Relaxed point defects in In3Te2Se (C2/m)

Each is one defect in a periodic cell, named by the atoms that it adds and removes. Nearby atoms may have rearranged, and its site needn't be the most stable one. Unless it was free, the lattice is the bulk crystal's, which may come from another functional.

One interstitial In atom (In25Se8Te16, charge +1), relaxed in r2SCAN+rVV10:
49
Lattice="-9.0193 6.329 -0.0699 -2.3294 4.2193 10.5384 9.0193 10.5483 0.0699" pbc="T T T"
In -2.553 2.133 0.641
In -2.799 6.192 0.624
In 6.317 8.586 0.669
In -2.744 10.497 0.707
Te -1.189 12.716 1.648
Te -1.004 4.263 1.691
Te -1.176 8.31 1.691
Se 2.543 10.62 1.826
Te 8.025 10.558 1.753
Se -6.762 8.453 1.876
Se 2.258 14.757 1.91
Se 2.305 6.37 1.988
In -5.142 6.33 2.112
In -5.115 10.544 2.143
In 4.084 12.822 2.12
In 4.022 8.386 2.194
In 0.167 10.536 3.363
In -2.18 4.255 4.327
In -2.197 16.913 4.306
In -2.239 8.397 4.392
In -2.229 12.674 4.373
Te -4.131 6.302 4.765
Te -4.085 10.547 4.794
Te 4.957 12.691 4.813
Te -4.073 14.811 4.794
Te -7.301 8.431 5.669
Te 1.698 14.745 5.718
Te 1.737 6.334 5.783
Te 1.783 10.525 5.993
In -0.138 4.221 6.2
In -0.159 16.879 6.171
In -0.157 8.4 6.273
In -0.154 12.647 6.259
In -6.328 8.405 8.337
In -6.299 12.641 8.384
In 2.769 14.793 8.356
Se -4.614 6.342 8.552
Se -4.677 10.509 8.572
In 2.834 10.544 8.647
Se 4.434 12.705 8.624
Se -4.6 14.718 8.652
Te -10.322 10.558 8.76
Te -1.339 16.874 8.807
Te -1.296 8.448 8.894
Te -1.297 12.637 8.89
In 0.349 14.799 9.708
In -8.693 12.653 9.795
In 0.294 18.982 9.82
In 0.342 10.545 9.898

One interstitial In atom (In25Se8Te16, charge +3), relaxed in r2SCAN+rVV10:
49
Lattice="-9.0193 6.329 -0.0699 -2.3294 4.2193 10.5384 9.0193 10.5483 0.0699" pbc="T T T"
In -2.462 2.156 0.59
In -2.746 6.138 0.628
In 6.466 8.579 0.629
In -2.772 10.533 0.748
Te -0.919 4.291 1.704
Te 8.076 10.565 1.733
Se 2.87 10.581 1.759
Se 2.294 6.37 1.917
Se -6.777 8.437 1.876
Te -1.139 8.496 1.944
Se 2.327 14.801 1.884
Te -1.147 12.616 1.951
In -5.107 6.391 2.129
In 4.222 12.967 2.124
In 4.163 8.189 2.179
In -5.167 10.528 2.151
In 0.572 10.554 2.97
In -2.133 4.263 4.345
In -2.161 16.908 4.3
In -2.455 8.414 4.561
In -2.44 12.689 4.586
Te -4.193 6.222 4.774
Te 5.006 12.689 4.811
Te -4.167 14.905 4.786
Te -4.282 10.567 4.854
Te -7.273 8.412 5.669
Te 1.397 10.521 5.729
Te 1.679 14.682 5.715
Te 1.717 6.381 5.795
In -0.091 4.21 6.201
In -0.127 16.867 6.175
In -0.325 8.274 6.302
In -0.317 12.76 6.32
In -6.268 8.411 8.324
In 2.83 14.749 8.318
In -6.329 12.646 8.406
Se -4.573 6.314 8.508
In 2.73 10.525 8.593
Se -4.629 10.568 8.593
Se 4.446 12.576 8.568
Te -10.325 10.519 8.729
Se -4.649 14.76 8.675
Te -1.294 16.881 8.821
Te -1.392 8.408 8.929
Te -1.391 12.707 8.969
In 0.394 14.8 9.629
In 0.186 10.549 9.805
In -8.742 12.629 9.786
In 0.346 18.999 9.793

One interstitial In atom (In25Se8Te16, charge -1), relaxed in r2SCAN+rVV10:
49
Lattice="-9.0193 6.329 -0.0699 -2.3294 4.2193 10.5384 9.0193 10.5483 0.0699" pbc="T T T"
In -2.557 2.133 0.649
In -2.736 6.256 0.613
In 6.345 8.517 0.677
In -2.693 10.479 0.681
Te -1.021 8.314 1.548
Te -1.099 12.674 1.508
Te -1.034 4.261 1.738
Te 8.027 10.546 1.725
Se 2.531 10.601 1.841
Se -6.726 8.422 1.878
Se 2.301 14.728 1.864
In -5.09 6.313 2.092
Se 2.353 6.341 2.055
In 4.089 12.752 2.129
In 4.055 8.385 2.217
In -5.054 10.522 2.156
In 0.084 10.525 3.522
In -2.311 8.301 4.233
In -2.128 16.849 4.314
In -2.267 4.25 4.361
In -2.028 12.56 4.441
Te -4.276 6.254 4.803
Te -4.101 10.552 4.788
Te 4.971 12.604 4.826
Te -3.962 14.731 4.78
Te -7.289 8.54 5.634
Te 2.022 14.881 5.586
Te 1.619 6.459 5.794
Te 1.839 10.599 5.973
In 0.007 16.85 6.081
In -0.176 4.298 6.183
In -0.31 8.622 6.262
In -0.04 12.902 6.523
In -6.329 8.414 8.302
In -6.358 12.67 8.345
In 2.704 14.774 8.326
Se -4.719 10.528 8.541
Se -4.641 6.335 8.566
In 2.712 10.578 8.649
Se 4.39 12.701 8.624
Se -4.69 14.753 8.604
Te -1.274 16.828 8.683
Te -10.331 10.528 8.759
Te -1.358 8.432 8.986
Te -1.588 12.604 9.205
In 0.266 14.667 9.699
In -8.722 12.652 9.795
In 0.298 18.938 9.775
In 0.223 10.575 9.951

One interstitial In atom (In25Se8Te16, charge +2, atomic moments summing to 0.6 μB), relaxed in r2SCAN+rVV10:
49
Lattice="-9.0193 6.329 -0.0699 -2.3294 4.2193 10.5384 9.0193 10.5483 0.0699" pbc="T T T"
In -2.481 2.146 0.597
In -2.743 6.188 0.639
In 6.397 8.568 0.637
In -2.783 10.524 0.738
Te -0.949 4.279 1.697
Te 8.058 10.55 1.723
Te -1.18 8.41 1.836
Se 2.755 10.608 1.778
Te -1.176 12.664 1.81
Se -6.776 8.433 1.88
Se 2.31 14.774 1.889
Se 2.284 6.384 1.97
In -5.111 6.361 2.112
In 4.188 12.908 2.114
In 4.106 8.281 2.191
In -5.168 10.54 2.154
In 0.44 10.551 3.124
In -2.145 4.257 4.334
In -2.158 16.909 4.287
In -2.378 8.425 4.495
In -2.351 12.673 4.489
Te -4.16 6.254 4.767
Te -4.222 10.569 4.833
Te 4.998 12.683 4.805
Te -4.111 14.87 4.798
Te -7.274 8.422 5.67
Te 1.675 14.694 5.704
Te 1.709 6.379 5.798
Te 1.582 10.516 5.896
In -0.105 4.214 6.199
In -0.129 16.873 6.165
In -0.279 8.346 6.307
In -0.259 12.69 6.301
In -6.283 8.41 8.331
In 2.804 14.762 8.318
In -6.329 12.648 8.403
Se -4.585 6.319 8.511
In 2.752 10.528 8.602
Se -4.654 10.55 8.587
Se 4.429 12.624 8.584
Te -10.322 10.527 8.736
Se -4.643 14.744 8.677
Te -1.309 16.878 8.804
Te -1.366 8.425 8.934
Te -1.357 12.673 8.944
In 0.377 14.797 9.65
In -8.734 12.636 9.794
In 0.332 18.987 9.799
In 0.251 10.545 9.87

One interstitial Te atom (In24Se8Te17, charge +2), relaxed in r2SCAN+rVV10:
49
Lattice="-9.0193 6.329 -0.0699 -2.3294 4.2193 10.5384 9.0193 10.5483 0.0699" pbc="T T T"
In -2.616 2.106 0.749
In -2.577 6.379 0.711
In -2.623 10.537 0.733
In 6.289 8.349 0.886
Te -0.983 4.208 1.665
Te -0.968 8.468 1.748
Te -0.994 12.663 1.738
Te -1.037 16.831 1.827
Se -6.674 8.42 1.897
In 3.833 12.637 1.94
Se 2.21 6.239 1.972
Se 2.25 10.476 2.013
Se 2.351 14.87 1.984
In -5.046 10.536 2.096
In -4.95 6.393 2.172
In 3.847 8.3 2.238
In 6.425 10.388 4.184
In -2.081 4.246 4.302
In -2.191 12.603 4.339
In -2.144 8.456 4.366
Te 4.92 12.748 4.718
Te -3.973 6.305 4.834
Te -4.057 10.524 4.772
Te -4.211 14.616 4.842
Te -7.038 8.559 5.714
Te 1.752 6.317 5.814
Te 1.724 10.57 5.845
Te 1.7 14.672 5.771
In -0.102 4.184 6.244
In -0.119 8.415 6.234
In -0.236 12.589 6.281
In 0.364 16.989 6.443
Te -2.361 17.767 6.84
In -6.055 8.532 8.402
In -6.256 12.661 8.415
In 2.614 10.486 8.542
In 2.723 14.719 8.466
Se -4.463 10.639 8.634
Se -4.653 14.803 8.642
Se -4.646 6.243 8.656
Te -1.365 8.346 8.828
Te -10.292 10.525 8.797
Se 4.274 12.591 8.814
Te -1.439 12.625 8.881
Te -0.76 16.893 9.129
In -8.677 12.667 9.802
In -8.393 8.761 9.889
In 0.174 10.471 9.876
In 0.431 14.382 9.985

One interstitial Te atom (In24Se8Te17, charge +4), relaxed in r2SCAN+rVV10:
49
Lattice="-9.0193 6.329 -0.0699 -2.3294 4.2193 10.5384 9.0193 10.5483 0.0699" pbc="T T T"
In -2.545 2.129 0.629
In -2.777 6.22 0.646
In 6.236 8.626 0.592
In -3.315 10.503 0.787
Te -1.008 4.281 1.689
Te -1.353 8.531 1.703
Te 8 10.509 1.708
Se 2.379 10.635 1.735
Te -1.459 12.63 1.667
Se -6.946 8.366 1.919
Se 2.28 14.789 1.938
Se 2.102 6.449 1.992
In -5.139 6.385 2.142
In 4.057 12.825 2.114
In 3.906 8.381 2.171
In -5.543 10.543 2.416
In -2.211 16.879 4.245
In -2.164 4.246 4.318
In -2.272 8.521 4.529
In -2.326 12.636 4.499
Te -4.064 6.338 4.752
Te 4.991 12.658 4.792
Te -4.12 14.827 4.752
Te -4.221 10.569 4.902
Te 1.913 14.73 5.616
Te -7.261 8.432 5.72
Te 1.716 6.328 5.806
Te 1.791 10.495 5.76
In -0.028 16.786 5.95
In -0.004 12.681 6.032
In -0.148 4.19 6.215
In -0.115 8.434 6.265
In 3.229 14.789 8.105
In -6.185 8.399 8.33
In 2.772 10.641 8.414
In -6.388 12.49 8.42
Se -4.391 6.414 8.549
Se -4.594 10.548 8.604
Se 4.597 12.547 8.597
Te -10.325 10.501 8.778
Te -0.86 12.72 8.846
Se -4.706 14.716 8.787
Te -0.901 16.817 8.804
Te -1.309 8.494 8.879
In -8.535 8.599 9.842
In -8.807 12.664 9.84
In 1.02 14.796 9.763
In 0.446 10.382 9.993
Te -2.336 14.823 10.478

One interstitial Te atom (In24Se8Te17, charge -2), loosely relaxed in r2SCAN+rVV10:
49
Lattice="-9.0193 6.329 -0.0699 -2.3294 4.2193 10.5384 9.0193 10.5483 0.0699" pbc="T T T"
In -1.891 14.836 0.412
In -2.727 6.289 0.607
In 6.139 12.55 0.644
In -2.577 10.571 0.728
Te 4.523 9.064 1.095
Te -1.172 4.153 1.588
Te 8.275 10.767 1.623
Te -1.08 8.336 1.673
Te -0.802 12.605 1.674
Se -6.609 8.481 1.844
In 3.498 12.151 1.84
Se 2.296 14.749 1.771
In -5.101 6.262 2.004
Se 2.114 6.056 2.053
In -4.979 10.561 2.117
Se 1.542 10.302 2.741
In 3.005 8.244 3.323
In -2.14 16.912 4.074
In -2.289 4.149 4.193
In -1.982 12.602 4.341
In -2.112 8.396 4.351
Te 4.881 12.551 4.499
Te -4.073 6.328 4.683
Te -3.945 10.569 4.764
Te -3.756 14.732 5.01
Te -7.238 8.545 5.58
Te 1.774 14.802 5.581
Te 1.707 6.425 5.818
In -0.08 16.938 5.94
In -0.202 4.238 6.067
Te 1.857 10.6 6.058
In -0.139 8.583 6.328
In -0.009 12.729 6.294
In -6.282 8.417 8.289
In -6.251 12.705 8.427
Se 4.528 12.776 8.411
In 2.688 14.92 8.393
Te -1.416 17.115 8.43
Se -4.527 6.452 8.463
Se -4.653 10.561 8.531
In 2.912 10.632 8.631
Te -1.237 4.392 8.75
Se -4.544 14.757 8.663
Te -1.16 12.849 8.903
Te -1.134 8.723 8.971
In 0.287 19.027 9.692
In -8.681 12.825 9.757
In 0.252 15.204 9.911
In 0.634 11.002 10.163

One interstitial Te atom (In24Se8Te17, charge -4), relaxed in r2SCAN+rVV10:
49
Lattice="-9.0193 6.329 -0.0699 -2.3294 4.2193 10.5384 9.0193 10.5483 0.0699" pbc="T T T"
In -2.676 2.056 0.487
In -2.499 6.555 0.603
In -2.647 11.07 0.558
In -2.062 13.898 0.571
Te 4.568 8.832 1.347
Te 8.124 10.611 1.309
Te -1.111 4.25 1.504
Te -1.07 8.792 1.675
Se 1.808 11.254 1.673
Se -6.697 8.361 1.838
Se 2.566 14.9 1.756
In -4.904 6.439 1.928
Se 1.992 5.829 1.958
In -5.018 10.482 1.955
In 3.99 12.583 2.019
Te -0.545 13.605 2.939
In 2.284 8.517 3.25
In -1.852 16.4 3.852
In -2.177 4.139 4.143
In -2.14 8.5 4.315
Te -3.993 6.31 4.626
Te 5.192 12.464 4.575
Te -4.118 10.505 4.73
In -2.446 12.77 4.797
Te -3.975 15.03 5.147
Te -7.196 8.444 5.574
Te 1.734 6.326 5.789
Te 1.61 10.635 5.812
Te 1.762 14.634 5.8
In -0.126 4.184 6.023
In -0.078 16.851 5.954
In -0.163 8.43 6.267
In -0.275 12.67 6.496
In -6.218 8.458 8.255
Se -4.578 6.363 8.396
In 2.681 10.542 8.423
In -6.382 12.591 8.435
In 2.833 14.724 8.419
Se -4.581 10.587 8.512
Se 4.457 12.568 8.498
Se -4.787 14.666 8.501
Te -1.233 16.942 8.583
Te -1.278 4.217 8.656
Te -1.178 8.587 8.865
Te -1.25 12.712 9.162
In -8.646 8.451 9.6
In -8.816 12.697 9.746
In 0.468 14.863 9.889
In 0.729 11.044 10.355

One interstitial Te atom (In24Se8Te17, charge +1, atomic moments summing to 0.6 μB), relaxed in r2SCAN+rVV10:
49
Lattice="-9.0193 6.329 -0.0699 -2.3294 4.2193 10.5384 9.0193 10.5483 0.0699" pbc="T T T"
In -2.746 2.118 0.698
In -2.587 6.385 0.741
In -2.586 10.533 0.731
In 6.261 8.325 0.85
Te -1.058 4.169 1.676
Te -0.942 8.46 1.753
Te -0.992 12.674 1.759
Se 2.203 6.193 1.94
Se -6.673 8.449 1.892
Te 7.846 10.527 1.862
In 3.722 12.703 1.911
Se 2.263 10.431 2.031
Se 2.291 14.993 1.974
In -5.017 10.535 2.085
In -4.961 6.422 2.192
In 3.831 8.255 2.225
In 6.224 10.509 4.116
In -2.195 4.157 4.307
In -2.125 8.467 4.369
In -2.177 12.666 4.363
Te 4.643 12.819 4.604
Te -3.961 6.339 4.846
Te -4.017 10.553 4.765
Te -4.25 14.618 4.817
Te 1.719 6.263 5.809
Te -7 8.538 5.765
Te 1.72 10.545 5.838
Te 1.765 14.692 5.842
In -0.15 4.089 6.203
In -0.109 8.389 6.238
In -0.191 12.622 6.282
Te -2.134 17.721 6.577
In 0.479 16.956 6.689
In -6.03 8.56 8.435
In -6.261 12.646 8.404
In 2.667 10.487 8.518
In 2.83 14.644 8.51
Se -4.622 6.258 8.638
Se -4.635 14.773 8.633
Se -4.442 10.661 8.665
Te -1.344 8.357 8.833
Te -10.293 10.51 8.776
Se 4.386 12.529 8.798
Te -1.348 12.658 8.893
Te -0.755 16.87 9.336
In -8.682 12.646 9.79
In -8.393 8.751 9.895
In 0.228 10.475 9.855
In 0.524 14.437 10.015

One interstitial Te atom (In24Se8Te17, charge +3, atomic moments summing to 0.6 μB), relaxed in r2SCAN+rVV10:
49
Lattice="-9.0193 6.329 -0.0699 -2.3294 4.2193 10.5384 9.0193 10.5483 0.0699" pbc="T T T"
In -2.484 2.161 0.644
In -2.788 6.231 0.616
In 6.275 8.571 0.604
In -3.304 10.524 0.657
Te -0.967 4.338 1.686
Te -1.387 8.543 1.661
Te 8.019 10.498 1.72
Te -1.437 12.581 1.664
Se -6.937 8.375 1.91
Se 2.597 10.644 1.904
Se 2.138 6.484 1.999
Se 2.32 14.754 1.961
In -5.141 6.38 2.131
In 3.998 8.38 2.219
In 4.157 12.821 2.16
In -5.494 10.557 2.33
In -2.146 4.269 4.303
In -2.175 16.875 4.27
In -2.289 8.546 4.483
In -2.309 12.628 4.49
Te -4.061 6.345 4.741
Te 5.047 12.672 4.838
Te -4.075 14.819 4.805
Te -4.24 10.584 4.859
Te -7.269 8.436 5.722
Te 1.762 10.5 5.717
Te 1.931 14.732 5.664
Te 1.654 6.319 5.763
In -0.003 12.69 6.04
In -0.015 16.776 6.004
In -0.176 4.175 6.224
In -0.148 8.449 6.243
In 3.185 14.773 8.194
In -6.19 8.412 8.332
In 2.693 10.62 8.377
In -6.487 12.504 8.374
Se -4.403 6.412 8.551
Se -4.638 10.584 8.574
Se 4.56 12.509 8.596
Se -4.93 14.683 8.625
Te -10.376 10.442 8.772
Te -0.879 16.801 8.845
Te -1.334 8.506 8.864
Te -0.871 12.758 8.853
In -8.868 12.629 9.814
In -8.534 8.583 9.858
In 1.008 14.79 9.886
In 0.413 10.424 9.987
Te -2.32 14.811 10.492

One interstitial Te atom (In24Se8Te17, charge -1, atomic moments summing to 0.6 μB), relaxed in r2SCAN+rVV10:
49
Lattice="-9.0193 6.329 -0.0699 -2.3294 4.2193 10.5384 9.0193 10.5483 0.0699" pbc="T T T"
In -1.937 14.801 0.356
In -2.618 6.328 0.663
In -2.679 10.614 0.707
In 6.309 12.539 0.683
Te 4.516 8.875 1.098
Te -1.112 4.142 1.621
Te -0.765 17.013 1.626
Te -1.053 8.471 1.713
Te -0.921 12.636 1.701
Se 2.378 14.812 1.844
Se -6.617 8.444 1.878
Se 1.883 10.873 1.903
Se 2.015 6.051 1.959
In -5.004 6.338 2.052
In -5.075 10.61 2.115
In 3.885 12.562 2.052
In 2.743 8.435 3.322
In -2.106 16.897 4.187
In -2.189 4.192 4.264
In -2.16 12.69 4.309
In -2.167 8.457 4.372
Te -4.034 6.324 4.736
Te 4.967 12.616 4.682
Te -4.036 10.591 4.766
Te -3.81 14.824 5.026
Te 1.714 14.788 5.614
Te -7.194 8.494 5.664
Te 1.73 6.379 5.834
Te 1.758 10.55 5.778
In -0.128 4.214 6.14
In -0.097 16.957 6.091
In -0.116 12.678 6.175
In -0.169 8.486 6.313
In 2.662 14.846 8.326
In -6.238 8.453 8.351
In 2.798 10.58 8.435
In -6.257 12.663 8.441
Se 4.447 12.74 8.35
Se -4.608 6.338 8.534
Se -4.588 10.559 8.583
Se -4.604 14.767 8.64
Te -10.263 10.633 8.72
Te -1.318 16.991 8.686
Te -1.251 12.692 8.813
Te -1.156 8.61 8.946
In -8.67 8.478 9.69
In -8.681 12.754 9.788
In 0.292 14.845 9.848
In 0.594 10.915 10.099

One interstitial Te atom (In24Se8Te17, charge -3, atomic moments summing to 0.6 μB), loosely relaxed in r2SCAN+rVV10:
49
Lattice="-9.0193 6.329 -0.0699 -2.3294 4.2193 10.5384 9.0193 10.5483 0.0699" pbc="T T T"
In -1.989 14.843 0.441
In -2.743 6.281 0.62
In -2.609 10.577 0.717
In 6.069 12.523 0.65
Te 4.434 9.057 1.164
Te -1.192 4.132 1.567
Te 8.272 10.758 1.581
Te -0.808 12.609 1.613
Te -1.106 8.341 1.663
Se 2.266 14.744 1.786
Se -6.609 8.459 1.851
In 3.383 12.104 1.875
Se 2.057 6.002 2.005
In -5.112 6.234 2.023
In -5.015 10.577 2.104
Se 1.381 10.338 2.729
In 2.891 8.248 3.481
In -2.051 16.974 4.048
In -2.26 4.103 4.197
In -2.118 8.406 4.348
In -1.92 12.595 4.295
Te 4.877 12.53 4.469
Te -4.046 6.306 4.686
Te -3.935 10.6 4.745
Te -3.55 14.782 4.992
Te -7.152 8.592 5.603
Te 1.77 14.843 5.604
Te 1.717 6.415 5.799
In -0.05 17.036 5.949
Te 1.915 10.591 6.039
In -0.189 4.237 6.096
In -0.111 8.593 6.297
In 0.028 12.713 6.256
In -6.242 8.425 8.303
In -6.25 12.699 8.417
Se 4.502 12.794 8.424
In 2.712 14.947 8.399
Te -1.4 17.113 8.439
Se -4.5 6.456 8.451
Se -4.629 10.577 8.551
In 2.9 10.632 8.634
Se -4.546 14.749 8.652
Te -1.229 4.353 8.783
Te -1.098 8.712 8.939
Te -1.143 12.834 8.859
In 0.318 18.998 9.715
In -8.678 12.801 9.759
In 0.278 15.181 9.891
In 0.637 11.02 10.193

One interstitial Se atom (In24Se9Te16, charge +2), relaxed in r2SCAN+rVV10:
49
Lattice="-9.0193 6.329 -0.0699 -2.3294 4.2193 10.5384 9.0193 10.5483 0.0699" pbc="T T T"
In -2.625 2.095 0.681
In -2.802 6.086 0.687
In 6.412 8.46 0.745
In -2.669 10.66 0.671
Te -1.124 8.376 1.555
Te -0.952 4.208 1.661
Te -0.981 12.677 1.691
Te 8.018 10.563 1.764
Se 2.259 6.417 1.866
Se -6.714 8.501 1.855
Se 2.379 10.614 1.895
In -5.113 10.654 2.009
Se 2.254 14.788 1.961
In 3.989 8.483 2.106
In 3.997 12.736 2.145
In -5.158 6.333 2.157
Se 0.003 9.365 3.946
In -2.573 8.574 4.055
In -2.086 4.219 4.305
In -2.2 12.744 4.279
In -2.195 16.927 4.317
Te -4.172 10.696 4.739
Te -4.088 14.835 4.727
Te -3.993 6.343 4.815
Te 4.982 12.74 4.821
Te -7.272 8.435 5.714
Te 1.895 6.217 5.809
Te 1.794 10.77 5.751
Te 1.723 14.826 5.774
In -0.118 4.191 6.247
In -0.218 12.793 6.201
In -0.173 16.911 6.206
In 0.357 8.382 6.46
In -6.328 8.4 8.395
In 2.718 14.764 8.445
In -6.239 12.607 8.472
Se -4.651 6.321 8.596
Se -4.623 10.496 8.642
In 2.74 10.596 8.558
Se 4.402 12.666 8.641
Se -4.662 14.782 8.589
Te -1.304 8.442 8.682
Te -10.354 10.56 8.769
Te -1.376 12.728 8.821
Te -1.342 16.909 8.833
In 0.233 10.642 9.784
In -8.711 12.64 9.766
In 0.306 14.826 9.811
In 0.282 18.999 9.866

One interstitial Se atom (In24Se9Te16, charge +4), relaxed in r2SCAN+rVV10:
49
Lattice="-9.0193 6.329 -0.0699 -2.3294 4.2193 10.5384 9.0193 10.5483 0.0699" pbc="T T T"
In -2.736 6.264 0.638
In -2.659 10.537 0.584
In -2.615 2.074 0.713
In 6.506 8.454 0.74
Te -1.039 8.394 1.542
Te -0.881 12.589 1.621
Te -1.028 4.252 1.686
Te -0.937 16.894 1.714
Se 2.338 6.415 1.756
Se -6.744 8.448 1.908
Se 2.37 10.487 1.865
In -5.136 10.574 1.902
Se 2.294 14.751 1.996
In -5.096 6.322 2.113
In 4.074 8.441 2.073
In 3.965 12.653 2.098
In -2.471 8.589 3.906
In -2.448 12.507 3.885
In -2.082 4.343 4.325
In -2.127 16.873 4.304
Te -4.292 10.584 4.67
Te -3.963 6.426 4.845
Te -3.894 14.681 4.769
Te 4.893 12.598 4.87
Se -0.357 10.294 4.954
Te 2.531 10.915 5.428
Te 1.485 6.454 5.734
Te -7.319 8.484 5.732
Te 1.777 14.992 5.678
In -0.217 16.976 6.282
In -0.195 4.143 6.366
In 0.477 12.673 6.384
In -0.251 8.357 6.686
In 2.847 10.499 8.35
In -6.371 8.406 8.427
In -6.416 12.64 8.397
In 2.773 14.799 8.431
Se -4.637 14.66 8.51
Se -4.64 6.355 8.624
Se -4.758 10.554 8.554
Te -1.24 12.642 8.553
Se 4.41 12.647 8.648
Te -10.451 10.503 8.826
Te -1.381 16.845 8.881
Te -1.557 8.442 9.068
In 0.351 10.546 9.679
In -8.827 12.603 9.826
In 0.335 14.782 9.771
In 0.247 18.964 9.899

One interstitial Se atom (In24Se9Te16, charge -2), loosely relaxed in r2SCAN+rVV10:
49
Lattice="-9.0193 6.329 -0.0699 -2.3294 4.2193 10.5384 9.0193 10.5483 0.0699" pbc="T T T"
In 6.001 12.224 0.396
In -2.645 6.295 0.72
In 6.372 8.4 0.756
In -2.665 10.568 0.807
Te -1.206 4.107 1.663
Te -1.071 8.425 1.781
Te 7.92 10.569 1.777
Se -6.78 8.49 1.924
Te -1.012 12.595 1.894
Se 2.286 14.827 1.943
In -5.087 6.398 2.043
Se 2.29 6.366 2.043
In -5.104 10.578 2.149
Se 2.312 10.493 2.181
In 3.92 12.688 2.16
In 4.058 8.399 2.32
In -2.223 4.237 4.261
In -2.228 8.495 4.413
In -2.182 16.914 4.364
In -2.211 12.591 4.486
Te -4.095 6.361 4.728
Te -4.178 10.546 4.841
Te 4.919 12.657 4.801
Te -4.005 14.786 4.946
Te -7.346 8.492 5.741
Te 1.528 14.742 5.666
Te 1.649 6.371 5.851
Te 1.726 10.602 5.929
In -0.248 4.251 6.216
In -0.14 16.874 6.239
In -0.175 8.526 6.301
In -0.195 12.683 6.369
In 4.262 14.79 7.333
In -6.294 8.526 8.396
In -6.397 12.696 8.465
In 2.811 10.642 8.566
Se -4.721 10.664 8.625
Se -4.364 6.841 8.657
Se -4.731 14.72 8.72
Te -10.376 10.565 8.818
Se 4.864 12.156 8.828
Te -1.235 16.862 8.903
Te -1.242 8.573 8.954
Te -1.425 12.612 8.976
Se 2.451 14.34 9.515
In -8.784 12.691 9.844
In 0.345 19.026 9.876
In 0.418 10.663 9.967
In 0.031 14.739 10.09

One interstitial Se atom (In24Se9Te16, charge -4), loosely relaxed in r2SCAN+rVV10:
49
Lattice="-9.0193 6.329 -0.0699 -2.3294 4.2193 10.5384 9.0193 10.5483 0.0699" pbc="T T T"
In -2.803 6.276 0.662
In 6.644 8.582 0.71
In -2.673 10.655 0.71
In 5.687 12.602 0.749
Se 4.174 8.799 1.106
Se 1.376 10.65 1.373
Te -1.297 4.078 1.544
Te -1.172 8.396 1.606
Te 7.969 10.834 1.61
Te -1.029 12.767 1.685
Se 1.904 5.818 1.818
Se 2.238 14.773 1.844
Se -6.631 8.434 1.877
In -5.152 6.225 2.094
In -5.073 10.601 2.098
In 3.444 12.052 2.708
In 2.236 8.469 3.129
In -1.999 16.976 4.221
In -1.981 4.368 4.267
In -2.085 8.479 4.322
In -2.141 12.856 4.331
Te -3.984 6.391 4.719
Te -3.932 10.642 4.75
Te -3.854 14.97 4.824
Te 5.511 12.804 5.213
Te -7.091 8.56 5.632
Te 1.944 14.756 5.599
Te 1.908 10.62 5.786
Te 1.993 6.448 5.882
In 0.091 16.925 6.001
In 0.055 4.36 6.148
In -0.001 12.702 6.088
In 0 8.487 6.208
In -6.143 8.397 8.324
In 2.848 14.842 8.303
Se -4.505 6.342 8.547
In 2.825 10.604 8.486
In -6.152 12.695 8.509
Se -4.543 10.549 8.616
Se 4.494 12.704 8.625
Te -1.122 16.969 8.577
Te -10.092 10.556 8.707
Te -1.149 12.676 8.668
Se -4.517 14.824 8.659
Te -1.077 8.546 8.81
In -8.622 12.727 9.79
In 0.501 14.82 9.791
In 0.502 18.897 9.856
In 0.603 10.931 10.121

One interstitial Se atom (In24Se9Te16, charge +1, atomic moments summing to 0.6 μB), relaxed in r2SCAN+rVV10:
49
Lattice="-9.0193 6.329 -0.0699 -2.3294 4.2193 10.5384 9.0193 10.5483 0.0699" pbc="T T T"
In -2.829 6.176 0.521
In -2.614 2.09 0.661
In -2.76 10.605 0.665
In 6.468 8.483 0.885
Te -1.309 8.337 1.487
Te -1.004 4.26 1.558
Te -1.022 12.6 1.748
Se -6.734 8.458 1.796
Te 8.07 10.609 1.828
Se 2.215 6.506 1.889
Se 2.358 10.558 1.936
Se 2.232 14.712 1.896
In -5.171 6.266 2.031
In -5.229 10.685 1.953
In 3.99 12.678 2.116
In 4.02 8.474 2.201
In -2.787 8.531 3.911
In -2.079 4.284 4.208
In -2.232 12.517 4.342
In -2.175 16.925 4.351
Se -0.689 9.853 4.547
Te -4.115 6.272 4.725
Te -4.431 10.672 4.661
Te 5.051 12.767 4.782
Te -3.979 14.77 4.829
Te -7.339 8.412 5.647
Te 1.771 6.364 5.728
Te 1.73 14.788 5.752
Te 2.277 10.723 5.97
In -0.124 4.252 6.167
In 0.031 12.532 6.188
In -0.172 16.852 6.237
In 0.432 8.646 6.511
In -6.342 8.378 8.308
In -6.229 12.644 8.353
Se -4.671 10.47 8.471
In 2.755 14.739 8.458
Se -4.645 6.317 8.562
Se -4.583 14.759 8.625
Te -10.304 10.573 8.716
In 2.945 10.67 8.659
Te -1.28 12.645 8.736
Te -1.175 8.498 8.785
Se 4.551 12.766 8.811
Te -1.332 16.841 8.86
In -8.647 12.643 9.73
In 0.41 10.663 9.844
In 0.333 14.761 9.832
In 0.289 18.973 9.807
